Relaxed structures: Y3Rh9Sn3Si2

One point defect at a time was put into Y3Rh9Sn3Si2: Si vacancy; Sn-on-Si antisite; Rh vacancy (12-fold site). The perfect cell has 34 atoms. Its lattice was held, and the atoms relaxed.

Y3Rh9Sn3Si2 (P-62m), relaxed in r2SCAN+D3(BJ):
{"group": "P-62m", "cell": {"a": 9.703, "c": 3.47}, "sites": [["Rh", "3g", 0, 0.1639, 0.5], ["Rh", "6k", 0.1845, 0.702, 0.5], ["Si", "2c", "1/3", "2/3", 0], ["Sn", "3f", 0, 0.7597, 0], ["Y", "3f", 0, 0.3993, 0]]}

A neutral Si vacancy in Y3Rh9Sn3Si2 (P-62m), 34-atom cell, relaxed in r2SCAN:
{"group": "P-6", "cell": {"a": 9.753, "c": 6.971}, "sites": [["Rh", "6l", 0.1487, 0.6286, 0.2482], ["Rh", "6l", 0.1857, 0.1493, 0.2562], ["Rh", "6l", 0.5016, 0.1677, 0.2445], ["Si", "1b", 0, 0, 0.5], ["Si", "1c", "1/3", "2/3", 0], ["Si", "1d", "1/3", "2/3", 0.5], ["Sn", "3j", 0.4234, 0.3321, 0], ["Sn", "3k", 0.427, 0.3316, 0.5], ["Y", "3j", 0.0642, 0.3086, 0], ["Y", "3k", 0.0663, 0.3329, 0.5]]}

A neutral Si vacancy in Y3Rh9Sn3Si2 (P-62m), 34-atom cell, relaxed in PBEsol:
{"group": "P-6", "cell": {"a": 9.669, "c": 6.96}, "sites": [["Rh", "6l", 0.1477, 0.5197, 0.2483], ["Rh", "6l", 0.1852, 0.0366, 0.2527], ["Rh", "6l", 0.5013, 0.3341, 0.2459], ["Si", "1b", 0, 0, 0.5], ["Si", "1c", "1/3", "2/3", 0], ["Si", "1d", "1/3", "2/3", 0.5], ["Sn", "3j", 0.4242, 0.0921, 0], ["Sn", "3k", 0.4254, 0.0947, 0.5], ["Y", "3j", 0.0653, 0.7543, 0], ["Y", "3k", 0.0673, 0.7349, 0.5]]}

A neutral Si vacancy in Y3Rh9Sn3Si2 (P-62m), 34-atom cell, relaxed in r2SCAN+D3(BJ):
{"group": "P-6", "cell": {"a": 9.703, "c": 6.939}, "sites": [["Rh", "6l", 0.0361, 0.8509, 0.2541], ["Rh", "6l", 0.1673, 0.5014, 0.2455], ["Rh", "6l", 0.5196, 0.3714, 0.2481], ["Si", "1b", 0, 0, 0.5], ["Si", "1e", "2/3", "1/3", 0], ["Si", "1f", "2/3", "1/3", 0.5], ["Sn", "3j", 0.0919, 0.668, 0], ["Sn", "3k", 0.0949, 0.669, 0.5], ["Y", "3j", 0.3098, 0.0647, 0], ["Y", "3k", 0.3327, 0.0667, 0.5]]}

A neutral Sn-on-Si antisite in Y3Rh9Sn3Si2 (P-62m), 34-atom cell, relaxed in r2SCAN:
{"group": "P-6", "cell": {"a": 9.753, "c": 6.971}, "sites": [["Rh", "6l", 0.1494, 0.6304, 0.2522], ["Rh", "6l", 0.1928, 0.1572, 0.2756], ["Rh", "6l", 0.5044, 0.1698, 0.2358], ["Si", "1b", 0, 0, 0.5], ["Si", "1c", "1/3", "2/3", 0], ["Si", "1d", "1/3", "2/3", 0.5], ["Sn", "1a", 0, 0, 0], ["Sn", "3j", 0.415, 0.3294, 0], ["Sn", "3k", 0.4411, 0.3385, 0.5], ["Y", "3j", 0.069, 0.3405, 0], ["Y", "3k", 0.0622, 0.3348, 0.5]]}

A neutral Sn-on-Si antisite in Y3Rh9Sn3Si2 (P-62m), 34-atom cell, relaxed in PBEsol:
{"group": "P-6", "cell": {"a": 9.669, "c": 6.96}, "sites": [["Rh", "6l", 0.1485, 0.5185, 0.2529], ["Rh", "6l", 0.1936, 0.0359, 0.2758], ["Rh", "6l", 0.5039, 0.3346, 0.2333], ["Si", "1b", 0, 0, 0.5], ["Si", "1c", "1/3", "2/3", 0], ["Si", "1d", "1/3", "2/3", 0.5], ["Sn", "1a", 0, 0, 0], ["Sn", "3j", 0.4136, 0.0844, 0], ["Sn", "3k", 0.4435, 0.1048, 0.5], ["Y", "3j", 0.0703, 0.73, 0], ["Y", "3k", 0.0627, 0.7278, 0.5]]}

A neutral Sn-on-Si antisite in Y3Rh9Sn3Si2 (P-62m), 34-atom cell, relaxed in r2SCAN+D3(BJ):
{"group": "P-6", "cell": {"a": 9.703, "c": 6.939}, "sites": [["Rh", "6l", 0.0355, 0.8424, 0.2754], ["Rh", "6l", 0.1695, 0.504, 0.2354], ["Rh", "6l", 0.5187, 0.3696, 0.2525], ["Si", "1b", 0, 0, 0.5], ["Si", "1e", "2/3", "1/3", 0], ["Si", "1f", "2/3", "1/3", 0.5], ["Sn", "1a", 0, 0, 0], ["Sn", "3j", 0.0853, 0.6706, 0], ["Sn", "3k", 0.103, 0.6614, 0.5], ["Y", "3j", 0.3403, 0.0695, 0], ["Y", "3k", 0.3348, 0.0626, 0.5]]}

A neutral Rh vacancy (12-fold site) in Y3Rh9Sn3Si2 (P-62m), 34-atom cell, relaxed in r2SCAN:
33
Lattice="0 0 6.971 9.7525 0 0 -4.8763 8.446 0" pbc="T T T"
Si -0.01 5.64 0.02
Sn -3.613 6.385 0.042
Y -0.995 8.445 0.008
Sn 2.544 8.434 0.008
Rh 1.587 0.026 1.743
Rh -0.807 1.413 1.743
Rh 5.94 1.564 1.743
Rh 3.239 2.472 1.743
Rh 0.478 4.103 1.743
Rh 5.35 4.364 1.743
Rh 1.027 6.89 1.743
Rh 4.115 7.059 1.743
Sn -3.613 6.385 3.444
Sn 1.165 2.04 3.502
Si 4.866 2.812 3.489
Y 7.799 3.368 3.492
Y 2.938 5.091 3.488
Si -0.01 5.64 3.466
Y -0.995 8.445 3.478
Sn 2.544 8.434 3.478
Rh 8.944 1.383 5.228
Rh 5.945 1.556 5.228
Rh 3.252 2.525 5.228
Rh 0.57 4.089 5.228
Rh 5.436 4.368 5.228
Rh -1.602 5.927 5.228
Rh 1.087 6.881 5.228
Rh 4.108 7.059 5.228
Rh -3.288 8.432 5.228
Sn 1.165 2.04 6.954
Si 4.866 2.812 6.967
Y 7.799 3.368 6.964
Y 2.938 5.091 6.968

A neutral Rh vacancy (12-fold site) in Y3Rh9Sn3Si2 (P-62m), 34-atom cell, relaxed in PBEsol:
33
Lattice="0 0 6.96 9.6689 0 0 -4.8344 8.3735 0" pbc="T T T"
Y 3.859 0.002 0.004
Si -0.019 5.592 0.027
Sn -3.58 6.333 0.045
Sn 2.525 8.36 0.005
Rh 1.58 0.028 1.74
Rh -0.801 1.401 1.74
Rh 5.895 1.545 1.74
Rh 3.205 2.452 1.74
Rh 0.485 4.056 1.74
Rh 5.305 4.334 1.74
Rh 1.03 6.837 1.74
Rh 4.076 6.996 1.74
Sn -3.58 6.333 3.435
Y 3.859 0.002 3.476
Sn 1.154 2.022 3.497
Si 4.825 2.789 3.484
Y 7.728 3.342 3.487
Y 2.904 5.041 3.482
Si -0.019 5.592 3.453
Sn 2.525 8.36 3.475
Rh 8.865 1.374 5.22
Rh 5.901 1.539 5.22
Rh 3.218 2.5 5.22
Rh 0.56 4.049 5.22
Rh 5.391 4.341 5.22
Rh -1.596 5.879 5.22
Rh 1.078 6.825 5.22
Rh 4.072 6.992 5.22
Rh -3.254 8.357 5.22
Sn 1.154 2.022 6.943
Si 4.825 2.789 6.956
Y 7.728 3.342 6.953
Y 2.904 5.041 6.958

A neutral Rh vacancy (12-fold site) in Y3Rh9Sn3Si2 (P-62m), 34-atom cell, relaxed in r2SCAN+D3(BJ):
33
Lattice="0 0 6.9393 9.7026 0 0 -4.8513 8.4027 0" pbc="T T T"
Y 3.866 0 0.008
Si -0.018 5.612 0.026
Sn -3.587 6.351 0.048
Sn 2.533 8.389 0.006
Rh 1.584 0.026 1.735
Rh -0.804 1.406 1.735
Rh 5.911 1.551 1.735
Rh 3.217 2.464 1.735
Rh 0.479 4.077 1.735
Rh 5.329 4.343 1.735
Rh 1.025 6.86 1.735
Rh 4.092 7.02 1.735
Si -0.018 5.612 3.443
Sn -3.587 6.351 3.421
Y 3.866 0 3.462
Sn 1.159 2.029 3.488
Si 4.841 2.798 3.474
Y 7.757 3.355 3.474
Y 2.918 5.063 3.472
Sn 2.533 8.389 3.464
Rh 8.896 1.378 5.204
Rh 5.916 1.545 5.204
Rh 3.231 2.514 5.204
Rh 0.566 4.067 5.204
Rh 5.41 4.351 5.204
Rh -1.598 5.896 5.204
Rh 1.08 6.849 5.204
Rh 4.089 7.017 5.204
Rh -3.268 8.386 5.204
Sn 1.159 2.029 6.921
Si 4.841 2.798 6.935
Y 7.757 3.355 6.935
Y 2.918 5.063 6.937
